Relaxed structures from a DFT study of these cases:
- atomic B on the Ru(0001) surface; 1.7 B atoms/nm²
- subsurface interstitial B under the Ru(0001) surface; 1.7 B atoms/nm²
- inward diffusion of B at the Ru(0001) surface; 1.7 B atoms/nm²
- outward diffusion of B at the Ru(0001) surface; 1.7 B atoms/nm²
- the transition state for diffusion of B into the Ru(0001) surface; 1.7 B atoms/nm²

They can include metastable forms, forms that only their symmetry keeps from distorting, and reference structures, such as a clean host or a free molecule. Many lattices were held, and may come from another functional. Learned potentials proposed many of the starting structures, and made any amorphous part.

A slab (1 B and 54 Ru atoms), relaxed in rev-vdW-DF2 with the first 18 atoms held:
55
Lattice="8.127 0 0 -4.0635 7.0382 0 0 0 24.2" pbc="T T F"
Ru 0 1.564 5.5
Ru 2.709 1.564 5.5
Ru 5.418 1.564 5.5
Ru -1.355 3.91 5.5
Ru 1.354 3.91 5.5
Ru 4.064 3.91 5.5
Ru -2.709 6.256 5.5
Ru 0 6.256 5.5
Ru 2.709 6.256 5.5
Ru 1.355 0.782 7.637
Ru 4.064 0.782 7.637
Ru 6.772 0.782 7.637
Ru 0 3.128 7.637
Ru 2.709 3.128 7.637
Ru 5.418 3.128 7.637
Ru -1.355 5.474 7.637
Ru 1.355 5.474 7.637
Ru 4.064 5.474 7.637
Ru 1.354 3.91 9.749
Ru -0.002 1.567 9.758
Ru 2.711 1.567 9.758
Ru 5.418 1.564 9.752
Ru -1.353 3.907 9.758
Ru 4.062 3.907 9.758
Ru -2.709 6.256 9.751
Ru 0.003 6.257 9.758
Ru 2.705 6.257 9.758
Ru 1.354 0.784 11.905
Ru 4.062 0.783 11.923
Ru 6.772 0.783 11.923
Ru 0.001 3.13 11.93
Ru 2.706 3.13 11.93
Ru 5.417 3.129 11.924
Ru -1.354 5.474 11.905
Ru 1.354 5.472 11.93
Ru 4.061 5.474 11.905
Ru 0.003 1.558 14.054
Ru 2.704 1.558 14.054
Ru 5.416 1.565 14.056
Ru -1.36 3.918 14.054
Ru 1.353 3.911 14.075
Ru 4.066 3.918 14.054
Ru -2.71 6.257 14.061
Ru -0.01 6.257 14.054
Ru 2.716 6.257 14.054
Ru 1.353 0.745 16.115
Ru 4.058 0.781 16.117
Ru 6.774 0.781 16.116
Ru 5.416 3.133 16.117
Ru -1.389 5.494 16.115
Ru 4.095 5.494 16.115
Ru -0.069 3.09 16.161
Ru 2.774 3.091 16.161
Ru 1.353 5.553 16.161
B 1.353 3.911 17.336

A slab (1 B and 54 Ru atoms), relaxed in rev-vdW-DF2 with the first 18 atoms held:
55
Lattice="8.127 0 0 -4.0635 7.0382 0 0 0 24.2" pbc="T T F"
Ru 0 1.564 5.5
Ru 2.709 1.564 5.5
Ru 5.418 1.564 5.5
Ru -1.355 3.91 5.5
Ru 1.354 3.91 5.5
Ru 4.064 3.91 5.5
Ru -2.709 6.256 5.5
Ru 0 6.256 5.5
Ru 2.709 6.256 5.5
Ru 1.355 0.782 7.637
Ru 4.064 0.782 7.637
Ru 6.772 0.782 7.637
Ru 0 3.128 7.637
Ru 2.709 3.128 7.637
Ru 5.418 3.128 7.637
Ru -1.355 5.474 7.637
Ru 1.355 5.474 7.637
Ru 4.064 5.474 7.637
Ru 0 1.563 9.752
Ru 2.71 1.563 9.75
Ru 5.417 1.563 9.75
Ru -1.354 3.916 9.76
Ru 1.354 3.916 9.76
Ru 4.064 3.912 9.756
Ru -2.705 6.249 9.76
Ru 2.705 6.249 9.759
Ru 0 6.258 9.755
Ru 1.342 0.769 11.889
Ru 4.064 0.774 11.93
Ru 6.785 0.769 11.888
Ru 0 3.132 11.916
Ru 2.701 3.143 11.904
Ru 5.426 3.143 11.904
Ru -1.34 5.483 11.946
Ru 1.341 5.483 11.946
Ru 4.064 5.465 11.932
Ru 2.662 1.585 13.981
Ru 5.466 1.584 13.981
Ru 0 1.547 14.066
Ru -1.35 3.899 14.078
Ru 1.35 3.9 14.078
Ru 4.064 3.899 14.064
Ru -2.709 6.249 14.071
Ru 2.711 6.249 14.071
Ru 0 6.32 14.176
B 4.064 1.531 15.552
Ru 6.814 0.75 16.142
Ru 1.315 0.75 16.142
Ru 0 3.076 16.118
Ru 4.064 5.432 16.135
Ru 2.677 3.12 16.156
Ru 5.45 3.119 16.156
Ru -1.438 5.403 16.153
Ru 1.439 5.403 16.153
Ru 4.064 0.201 16.96

A slab (1 B and 54 Ru atoms), relaxed in rev-vdW-DF2 with the first 18 atoms held:
55
Lattice="8.127 0 0 -4.0635 7.0382 0 0 0 24.2" pbc="T T F"
Ru 0 1.564 5.5
Ru 2.709 1.564 5.5
Ru 5.418 1.564 5.5
Ru -1.355 3.91 5.5
Ru 1.354 3.91 5.5
Ru 4.064 3.91 5.5
Ru -2.709 6.256 5.5
Ru 0 6.256 5.5
Ru 2.709 6.256 5.5
Ru 1.355 0.782 7.637
Ru 4.064 0.782 7.637
Ru 6.772 0.782 7.637
Ru 0 3.128 7.637
Ru 2.709 3.128 7.637
Ru 5.418 3.128 7.637
Ru -1.355 5.474 7.637
Ru 1.355 5.474 7.637
Ru 4.064 5.474 7.637
Ru 0 1.565 9.761
Ru 2.708 1.563 9.759
Ru 5.419 1.563 9.759
Ru -1.355 3.91 9.759
Ru 1.355 3.91 9.759
Ru 4.063 3.91 9.759
Ru -2.708 6.255 9.761
Ru 0 6.256 9.759
Ru 2.708 6.255 9.761
Ru 1.348 0.778 11.905
Ru 4.064 0.77 11.92
Ru 6.779 0.778 11.905
Ru 0 3.136 11.919
Ru 2.699 3.133 11.92
Ru 5.428 3.133 11.92
Ru -1.347 5.469 11.919
Ru 1.347 5.469 11.919
Ru 4.064 5.48 11.905
Ru 2.666 1.538 14.023
Ru 5.462 1.538 14.023
Ru 4.064 3.958 14.023
Ru 0 1.553 14.071
Ru -1.36 3.905 14.077
Ru 1.361 3.905 14.077
Ru -2.718 6.26 14.07
Ru 0 6.262 14.077
Ru 2.718 6.26 14.071
B 4.065 2.344 15.384
Ru 0.001 3.101 16.111
Ru -1.376 5.485 16.111
Ru 1.377 5.485 16.111
Ru 1.319 0.76 16.155
Ru 6.809 0.76 16.156
Ru 4.064 5.513 16.155
Ru 4.064 0.577 16.327
Ru 2.534 3.228 16.326
Ru 5.595 3.228 16.328

A slab (1 B and 54 Ru atoms), relaxed in rev-vdW-DF2 with the first 18 atoms held:
55
Lattice="8.127 0 0 -4.0635 7.0382 0 0 0 24.2" pbc="T T F"
Ru 0 1.564 5.5
Ru 2.709 1.564 5.5
Ru 5.418 1.564 5.5
Ru -1.355 3.91 5.5
Ru 1.354 3.91 5.5
Ru 4.064 3.91 5.5
Ru -2.709 6.256 5.5
Ru 0 6.256 5.5
Ru 2.709 6.256 5.5
Ru 1.355 0.782 7.637
Ru 4.064 0.782 7.637
Ru 6.772 0.782 7.637
Ru 0 3.128 7.637
Ru 2.709 3.128 7.637
Ru 5.418 3.128 7.637
Ru -1.355 5.474 7.637
Ru 1.355 5.474 7.637
Ru 4.064 5.474 7.637
Ru 0 1.564 9.761
Ru 2.711 1.565 9.757
Ru 5.415 1.565 9.757
Ru -1.358 3.909 9.753
Ru 1.357 3.909 9.753
Ru 4.063 3.908 9.757
Ru -2.71 6.256 9.761
Ru 0 6.26 9.754
Ru 2.709 6.256 9.761
Ru 1.356 0.783 11.925
Ru 4.063 0.785 11.934
Ru 6.77 0.783 11.925
Ru -0.001 3.123 11.91
Ru 2.711 3.126 11.934
Ru 5.415 3.126 11.934
Ru -1.36 5.477 11.911
Ru 1.359 5.477 11.911
Ru 4.063 5.472 11.925
Ru -1.344 3.917 14.024
Ru 1.342 3.917 14.023
Ru -0.001 6.243 14.023
Ru -0.001 1.568 14.057
Ru 2.71 1.565 14.075
Ru 5.416 1.564 14.074
Ru 4.063 3.909 14.074
Ru -2.707 6.255 14.057
Ru 2.706 6.255 14.057
Ru 1.325 0.766 16.119
Ru 6.8 0.766 16.118
Ru -0.001 3.128 16.103
Ru -1.356 5.475 16.103
Ru 1.355 5.475 16.103
Ru 4.063 5.508 16.118
Ru 4.064 0.722 16.184
Ru 2.657 3.158 16.182
Ru 5.468 3.156 16.182
B 4.061 2.345 17.402

A slab (1 B and 54 Ru atoms), relaxed in rev-vdW-DF2 with the first 18 atoms held:
55
Lattice="8.127 0 0 -4.0635 7.0382 0 0 0 24.2" pbc="T T F"
Ru 0 1.564 5.5
Ru 2.709 1.564 5.5
Ru 5.418 1.564 5.5
Ru -1.355 3.91 5.5
Ru 1.354 3.91 5.5
Ru 4.064 3.91 5.5
Ru -2.709 6.256 5.5
Ru 0 6.256 5.5
Ru 2.709 6.256 5.5
Ru 1.355 0.782 7.637
Ru 4.064 0.782 7.637
Ru 6.772 0.782 7.637
Ru 0 3.128 7.637
Ru 2.709 3.128 7.637
Ru 5.418 3.128 7.637
Ru -1.355 5.474 7.637
Ru 1.355 5.474 7.637
Ru 4.064 5.474 7.637
Ru 1.368 3.918 9.741
Ru 4.049 3.918 9.741
Ru 2.709 6.24 9.741
Ru 0.01 1.558 9.759
Ru 2.709 1.561 9.759
Ru 5.407 1.558 9.76
Ru -1.355 3.922 9.759
Ru -2.706 6.258 9.759
Ru -0.003 6.258 9.759
Ru 6.772 0.678 11.882
Ru 1.376 0.769 11.935
Ru 4.041 0.769 11.935
Ru 0.089 3.18 11.882
Ru 5.328 3.18 11.882
Ru -1.355 5.499 11.935
Ru 2.708 3.127 11.952
Ru 1.353 5.474 11.952
Ru 4.064 5.475 11.952
B 6.771 2.346 13.017
Ru 2.708 1.557 14.1
Ru 1.367 3.918 14.114
Ru 4.048 3.919 14.114
Ru 2.708 6.24 14.114
Ru -2.704 6.26 14.1
Ru -0.007 6.26 14.1
Ru 0.099 1.506 14.161
Ru 5.317 1.507 14.161
Ru -1.356 4.025 14.162
Ru 1.364 0.776 16.22
Ru 4.05 0.775 16.22
Ru 6.77 0.766 16.184
Ru 0.012 3.136 16.184
Ru 2.707 3.136 16.174
Ru 5.402 3.136 16.185
Ru -1.356 5.486 16.22
Ru 1.36 5.47 16.174
Ru 4.055 5.47 16.174

A slab (1 B and 54 Ru atoms), relaxed in rev-vdW-DF2 with the first 18 atoms held:
55
Lattice="8.127 0 0 -4.0635 7.0382 0 0 0 24.2" pbc="T T F"
Ru 0 1.564 5.5
Ru 2.709 1.564 5.5
Ru 5.418 1.564 5.5
Ru -1.355 3.91 5.5
Ru 1.354 3.91 5.5
Ru 4.064 3.91 5.5
Ru -2.709 6.256 5.5
Ru 0 6.256 5.5
Ru 2.709 6.256 5.5
Ru 1.355 0.782 7.637
Ru 4.064 0.782 7.637
Ru 6.772 0.782 7.637
Ru 0 3.128 7.637
Ru 2.709 3.128 7.637
Ru 5.418 3.128 7.637
Ru -1.355 5.474 7.637
Ru 1.355 5.474 7.637
Ru 4.064 5.474 7.637
Ru 0 1.564 9.758
Ru 2.709 1.567 9.761
Ru 5.417 1.564 9.759
Ru -1.355 3.911 9.758
Ru 1.354 3.91 9.759
Ru 4.064 3.91 9.759
Ru -2.711 6.255 9.761
Ru 0.002 6.255 9.761
Ru 2.709 6.257 9.759
Ru 1.358 0.779 11.904
Ru 4.057 0.779 11.904
Ru 6.772 0.771 11.92
Ru 0.009 3.134 11.919
Ru 2.709 3.137 11.918
Ru 5.408 3.134 11.919
Ru -1.355 5.48 11.904
Ru 1.362 5.469 11.918
Ru 4.055 5.469 11.918
Ru 0.041 1.54 14.025
Ru 5.376 1.54 14.023
Ru -1.355 3.958 14.023
Ru 2.709 1.554 14.067
Ru 1.348 3.906 14.076
Ru 4.07 3.906 14.076
Ru -2.7 6.261 14.067
Ru -0.009 6.261 14.067
Ru 2.709 6.264 14.076
B -1.355 2.347 15.389
Ru 2.709 3.099 16.109
Ru 1.33 5.488 16.109
Ru 4.088 5.489 16.109
Ru 1.391 0.761 16.154
Ru 4.027 0.761 16.154
Ru -1.354 5.516 16.154
Ru 6.773 0.577 16.327
Ru 0.178 3.231 16.328
Ru 5.239 3.231 16.328
